Relaxed crystal structures

NaZn2AlS4 (I-4), relaxed in r2SCAN:
{"group": "I-4", "cell": {"a": 5.501, "c": 11.14}, "sites": [["Na", "2a", 0, 0, 0], ["Al", "2c", 0, 0.5, 0.25], ["Zn", "2b", 0, 0, 0.5], ["Zn", "2d", 0, 0.5, 0.75], ["S", "8g", 0.2636, 0.279, 0.1368]]}

BaZnS2 (P3121), relaxed in r2SCAN:
{"group": "P3_121", "cell": {"a": 7.013, "c": 7.639}, "sites": [["Zn", "3a", 0.4479, 0, "1/3"], ["Ba", "3b", 0.3496, 0, "5/6"], ["S", "6c", 0.4019, 0.2771, 0.2168]]}

LiZn2AlS4 (I-42m), relaxed in r2SCAN:
{"group": "I-42m", "cell": {"a": 5.452, "c": 10.532}, "sites": [["Li", "2a", 0, 0, 0], ["Al", "2b", 0, 0, 0.5], ["Zn", "4d", 0, 0.5, 0.25], ["S", "8i", 0.261, 0.261, 0.1239]]}

LiZn2AlS4 (P-42m), relaxed in r2SCAN:
{"group": "P-42m", "cell": {"a": 5.424, "c": 5.281}, "sites": [["Li", "1a", 0, 0, 0], ["Al", "1d", 0.5, 0.5, 0], ["Zn", "2f", 0.5, 0, 0.5], ["S", "4n", 0.2569, 0.2569, 0.2454]]}

LiZn2AlS4 (Pmn21), relaxed in r2SCAN:
{"group": "Pmn2_1", "cell": {"a": 7.701, "b": 6.551, "c": 6.233}, "sites": [["Zn", "4b", 0.2518, 0.3316, 0], ["Li", "2a", 0, 0.8382, -0.0028], ["Al", "2a", 0, 0.1746, 0.4989], ["S", "4b", 0.2401, 0.332, 0.3755], ["S", "2a", 0, 0.8462, 0.3858], ["S", "2a", 0, 0.1826, 0.8617]]}
